Relaxed structures: Pt2S3

In Pt2S3 at 4.5 GPa, every Pt atom was replaced by Ni or Pd. Each began in the structure of Pt2S3, and the atoms and the lattice relaxed at 4.5 GPa within its symmetry.

Ni2S3 (R-3m), at 4.5 GPa, relaxed in r2SCAN+D3(BJ) (VASP):
{"group": "R-3m", "cell": {"a": 3.327, "c": 43.724}, "sites": [["Ni", "6c", 0, 0, 0.0504], ["Ni", "6c", 0, 0, 0.15], ["S", "6c", 0, 0, 0.2566], ["S", "6c", 0, 0, 0.3579], ["S", "6c", 0, 0, 0.4621]]}

Ni2S3 (R-3m), at 4.5 GPa, relaxed in rev-vdW-DF2 (VASP):
{"group": "R-3m", "cell": {"a": 3.351, "c": 43.362}, "sites": [["Ni", "6c", 0, 0, 0.0504], ["Ni", "6c", 0, 0, 0.1498], ["S", "6c", 0, 0, 0.2563], ["S", "6c", 0, 0, 0.3574], ["S", "6c", 0, 0, 0.4614]]}

Pd2S3 (R-3m), at 4.5 GPa, relaxed in r2SCAN+D3(BJ) (VASP):
{"group": "R-3m", "cell": {"a": 3.537, "c": 44.738}, "sites": [["Pd", "6c", 0, 0, 0.0496], ["Pd", "6c", 0, 0, 0.1479], ["S", "6c", 0, 0, 0.2563], ["S", "6c", 0, 0, 0.356], ["S", "6c", 0, 0, 0.4578]]}

Pd2S3 (R-3m), at 4.5 GPa, relaxed in rev-vdW-DF2 (VASP):
{"group": "R-3m", "cell": {"a": 3.552, "c": 44.585}, "sites": [["Pd", "6c", 0, 0, 0.0496], ["Pd", "6c", 0, 0, 0.1479], ["S", "6c", 0, 0, 0.256], ["S", "6c", 0, 0, 0.3557], ["S", "6c", 0, 0, 0.4572]]}
